Relaxed structures: P42/mnm RuO2(101) on Pnma NiGe(001)

3 cells of RuO2(101) on 4 of NiGe(001), with [10-1] along [100]; the film is strained by +2.2% and −2.4% in the plane and −0.1% along its normal. The learned potential PET-MAD placed the film on the substrate, for up to three pairs of terminations. DFT then relaxed up to 6 Å on each side of the interface, with the rest of the substrate held and the rest of the film rigid, and the same atoms of each slab alone.

The interface (32 Ge, 32 Ni, 60 O and 30 Ru atoms), relaxed in r2SCAN+rVV10:
154
Lattice="0 5.3152 0 -13.7029 0 0 0 0 38.4" pbc="T T F"
Ge -12.842 1.619 7.573
Ge -9.416 1.619 7.573
Ge -5.99 1.619 7.573
Ge -2.564 1.619 7.573
Ni -11.131 0.124 8.123
Ni -7.705 0.124 8.123
Ni -4.279 0.124 8.123
Ni -0.854 0.124 8.123
Ni -11.131 2.711 8.702
Ni -7.705 2.711 8.702
Ni -4.279 2.711 8.702
Ni -0.854 2.711 8.702
Ge -12.843 4.287 9.225
Ge -9.418 4.287 9.225
Ge -5.992 4.287 9.225
Ge -2.566 4.287 9.225
Ge -11.13 1.052 10.331
Ge -7.705 1.052 10.331
Ge -4.279 1.052 10.331
Ge -0.853 1.052 10.331
Ni -12.845 2.647 10.901
Ni -9.419 2.647 10.901
Ni -5.994 2.647 10.901
Ni -2.568 2.647 10.901
Ni -12.844 5.281 11.55
Ni -9.418 5.281 11.55
Ni -5.992 5.281 11.55
Ni -2.566 5.281 11.55
Ge -11.133 3.677 12.183
Ge -7.707 3.677 12.183
Ge -4.281 3.677 12.183
Ge -0.856 3.677 12.183
Ge -12.862 1.646 13.158
Ge -9.39 1.636 13.184
Ge -5.986 1.64 13.182
Ge -2.587 1.645 13.16
Ni -11.135 0.037 13.792
Ni -4.28 0.022 13.837
Ni -0.883 0.038 13.796
Ni -7.672 0.009 13.867
Ni -11.14 2.671 14.393
Ni -0.881 2.667 14.401
Ni -7.683 2.645 14.476
Ni -4.272 2.667 14.453
Ge -12.865 4.332 15.027
Ge -9.427 4.269 15.012
Ge -5.956 4.308 15.149
Ge -2.567 4.307 15.106
Ge -0.837 0.903 16.109
Ge -11.16 1.046 16.08
Ge -7.676 0.969 16.222
Ge -4.234 1.058 16.182
Ni -13.025 2.614 16.463
Ni -9.438 2.539 16.558
Ni -2.285 2.645 16.643
Ni -5.956 2.58 16.666
Ni -9.505 5.129 17.273
Ni -2.602 5.249 17.398
Ni -12.732 0.107 17.486
Ge -11.252 3.519 17.645
Ni -5.906 5.262 17.591
Ge -7.736 3.648 17.675
Ge -4.149 3.398 17.851
Ge -0.74 3.751 18.029
O -11.806 0.49 19.204
O -6.953 0.299 19.29
O -2.545 0.375 19.259
O -7.713 2.934 19.332
O -12.011 3.145 19.258
O -3.3 2.921 19.418
Ru -10.742 1.891 20.039
Ru -1.694 1.933 20.012
Ru -8.493 4.644 20.017
Ru -13.119 4.657 19.967
Ru -3.982 4.69 20.044
Ru -6.217 1.894 20.054
O -0.255 0.914 20.745
O -9.341 0.887 20.787
O -4.772 0.951 20.803
O -0.828 3.547 20.785
O -9.886 3.552 20.778
O -5.431 3.603 20.759
O -11.64 2.133 21.768
O -7.06 2.127 21.813
O -2.474 2.121 21.822
O -12.217 4.792 21.795
O -7.645 4.798 21.828
O -3.095 4.762 21.83
Ru -13.076 1.084 22.531
Ru -10.788 3.744 22.535
Ru -6.22 3.746 22.543
Ru -8.505 1.079 22.564
Ru -3.928 1.085 22.566
Ru -1.641 3.739 22.556
O -9.945 0.043 23.315
O -5.374 0.056 23.319
O -0.805 0.055 23.31
O -9.347 2.71 23.311
O -4.771 2.716 23.313
O -0.205 2.709 23.311
O -12.227 1.251 24.327
O -11.628 3.909 24.337
O -2.487 3.904 24.35
O -3.094 1.247 24.358
O -7.661 1.252 24.352
O -7.055 3.905 24.351
Ru -10.785 0.218 25.097
Ru -6.217 0.218 25.097
Ru -1.65 0.218 25.097
Ru -13.069 2.875 25.096
Ru -8.501 2.875 25.096
Ru -3.933 2.875 25.096
O -9.971 1.846 25.843
O -5.403 1.846 25.843
O -0.836 1.846 25.843
O -9.314 4.505 25.843
O -4.746 4.505 25.843
O -0.178 4.505 25.843
O -11.614 0.379 26.879
O -7.046 0.379 26.879
O -2.478 0.379 26.879
O -12.24 3.037 26.878
O -7.672 3.037 26.878
O -3.105 3.037 26.878
Ru -10.807 2.004 27.643
Ru -6.24 2.004 27.643
Ru -1.672 2.004 27.643
Ru -13.046 4.662 27.643
Ru -8.479 4.662 27.643
Ru -3.911 4.662 27.643
O -9.334 0.973 28.372
O -4.767 0.973 28.372
O -0.199 0.973 28.372
O -9.95 3.629 28.371
O -5.382 3.629 28.371
O -0.815 3.629 28.371
O -11.657 2.152 29.428
O -7.09 2.152 29.428
O -2.522 2.152 29.428
O -12.195 4.81 29.425
O -7.627 4.81 29.425
O -3.06 4.81 29.425
Ru -13.175 1.146 30.144
Ru -8.607 1.146 30.144
Ru -4.039 1.146 30.144
Ru -10.676 3.803 30.142
Ru -6.109 3.803 30.142
Ru -1.541 3.803 30.142
O -9.411 2.656 30.861
O -4.844 2.656 30.861
O -0.276 2.656 30.861
O -9.872 5.311 30.857
O -5.305 5.311 30.857
O -0.737 5.311 30.857

The strained slab of P42/mnm RuO2(101) alone (60 O and 30 Ru atoms), relaxed in r2SCAN+rVV10:
90
Lattice="0 5.3152 0 -13.7029 0 0 0 0 25.6" pbc="T T F"
O -11.707 0.376 7.046
O -7.14 0.376 7.046
O -2.572 0.376 7.046
O -12.15 3.034 7.046
O -7.583 3.033 7.046
O -3.015 3.034 7.046
Ru -10.897 1.876 7.763
Ru -6.329 1.876 7.763
Ru -1.761 1.876 7.763
Ru -12.961 4.534 7.763
Ru -8.393 4.534 7.763
Ru -3.826 4.534 7.763
O -9.377 0.883 8.478
O -4.809 0.884 8.478
O -0.241 0.883 8.478
O -9.913 3.541 8.478
O -5.345 3.54 8.479
O -0.777 3.54 8.479
O -11.637 2.111 9.523
O -7.069 2.111 9.523
O -2.502 2.111 9.523
O -12.221 4.769 9.523
O -7.653 4.769 9.523
O -3.086 4.769 9.523
Ru -13.085 1.063 10.255
Ru -8.518 1.063 10.255
Ru -3.95 1.063 10.255
Ru -10.772 3.721 10.255
Ru -6.205 3.721 10.255
Ru -1.637 3.721 10.255
O -9.946 0.03 11.021
O -5.378 0.03 11.021
O -0.811 0.03 11.021
O -9.344 2.688 11.021
O -4.776 2.688 11.021
O -0.209 2.688 11.021
O -12.233 1.225 12.05
O -7.666 1.225 12.05
O -3.098 1.225 12.05
O -11.624 3.882 12.05
O -7.056 3.882 12.05
O -2.489 3.882 12.05
Ru -10.787 0.197 12.802
Ru -6.219 0.197 12.802
Ru -1.652 0.197 12.802
Ru -13.071 2.853 12.801
Ru -8.503 2.853 12.801
Ru -3.935 2.853 12.801
O -9.973 1.825 13.548
O -5.405 1.825 13.548
O -0.838 1.825 13.548
O -9.316 4.484 13.548
O -4.748 4.484 13.548
O -0.18 4.484 13.548
O -11.616 0.357 14.585
O -7.048 0.357 14.585
O -2.48 0.357 14.585
O -12.242 3.015 14.584
O -7.674 3.015 14.584
O -3.107 3.015 14.584
Ru -10.809 1.982 15.349
Ru -6.242 1.982 15.349
Ru -1.674 1.982 15.349
Ru -13.048 4.64 15.348
Ru -8.481 4.64 15.348
Ru -3.913 4.64 15.348
O -9.336 0.951 16.078
O -4.769 0.951 16.078
O -0.201 0.951 16.078
O -9.952 3.607 16.076
O -5.384 3.607 16.076
O -0.817 3.607 16.076
O -11.659 2.13 17.133
O -7.092 2.13 17.133
O -2.524 2.13 17.133
O -12.197 4.788 17.13
O -7.629 4.788 17.13
O -3.062 4.788 17.13
Ru -13.177 1.125 17.849
Ru -8.609 1.125 17.849
Ru -4.041 1.125 17.849
Ru -10.678 3.781 17.848
Ru -6.111 3.781 17.848
Ru -1.543 3.781 17.848
O -9.413 2.634 18.566
O -4.846 2.634 18.566
O -0.278 2.634 18.566
O -9.874 5.289 18.562
O -5.307 5.289 18.562
O -0.739 5.289 18.562
